Crystal record: LuNb2Al4 (I4/mmm)

LuNb2Al4 was modelled from YNb2Al4 (I4/mmm; itself a constructed crystal) by replacing Y by Lu.

Method
We optimised the atoms and lattice with plane-wave PBEsol in our DFT code, keeping the symmetry. We then ran MVS (VASP) on the result. For comparison we relaxed it with the hybrid HSE06 (our DFT code) and the machine-learned potential MACE-MPA-0.

Computing times, on virtual CPUs of a shared AMD EPYC server
Method | k-points | One run
PBEsol (our DFT code) | 8×8×8 | 32 s on 1 CPU
MVS (VASP) | 8×8×8 | not given
r2SCAN (our DFT code) | 8×8×8 | 20 s on 1 CPU
HSEsol (our DFT code) | 7×7×7 | 36 s on 4 CPUs
HSE06 (our DFT code) | 7×7×7 | 36 s on 4 CPUs
MACE-MPA-0 | n/a | under 1 s on 1 CPU
PBEsol+DMFT (w2dynamics) | 8×8×8 | not given
One run is the wall time to compute the 7-atom cell from scratch, at fixed geometry with those k-points, plus any analysis of its bands, orbitals and charges, which differs between methods. DMFT's k-points and times are for primitive cells, which can have fewer atoms, and one run covers its bands and all the iterations of its loop.

HSE06 tends to make a metal's bands too wide and its moments too large, so a GGA is often nearer to measurement. MVS is the meta-GGA “made very simple”, a forerunner of SCAN. The density of states is a broadened average over interpolated bands, and can be 20% or more from the value at the Fermi level itself.

Structure
The crystal is tetragonal (I4/mmm). Its primitive cell in POSCAR format:
LuNb2Al4
1.0
-3.3989 3.3989 2.7044
3.3989 -3.3989 2.7044
3.3989 3.3989 -2.7044
Al Lu Nb
4 1 2
Direct
0.3049 0.3049 0.6098
0.6951 0.6951 0.3902
0.3049 0.6951 0
0.6951 0.3049 0
0 0 0
0.75 0.25 0.5
0.25 0.75 0.5

Stability
At 0 K, PBEsol finds no imaginary vibration at the zone centre.

Properties
Formation energy (eV/atom): PBEsol gives −0.402, HSE06 gives −0.493, MACE-MPA-0 gives −0.410
Volume per atom (Å³): PBEsol gives 17.85, HSE06 gives 18.16, MACE-MPA-0 gives 18.19
Bulk modulus (GPa): PBEsol gives 121, HSE06 gives 124, MACE-MPA-0 gives 123
Density of states at E_F (states/eV per atom): PBEsol gives 0.49, HSE06 gives 0.30, MVS gives 0.37
Shear modulus (GPa): PBEsol gives 80, HSE06 gives 88, MACE-MPA-0 gives 64
Debye temperature from elasticity (K): PBEsol gives 452, HSE06 gives 474, MACE-MPA-0 gives 409
Highest phonon at Γ (cm⁻¹): PBEsol gives 398, HSE06 gives 400, MACE-MPA-0 gives 332

It has no band gap in PBEsol. It has none in HSEsol or HSE06 either. Dynamical mean-field theory (PBEsol+DMFT in w2dynamics; U = 3 eV and J = 0.48 eV on Nb d; no 4f states) describes the paramagnet at 600 K. Such results depend on U and J. The paramagnet is a Fermi liquid. It has a mass enhancement of 1.1 and no large unscreened d moment.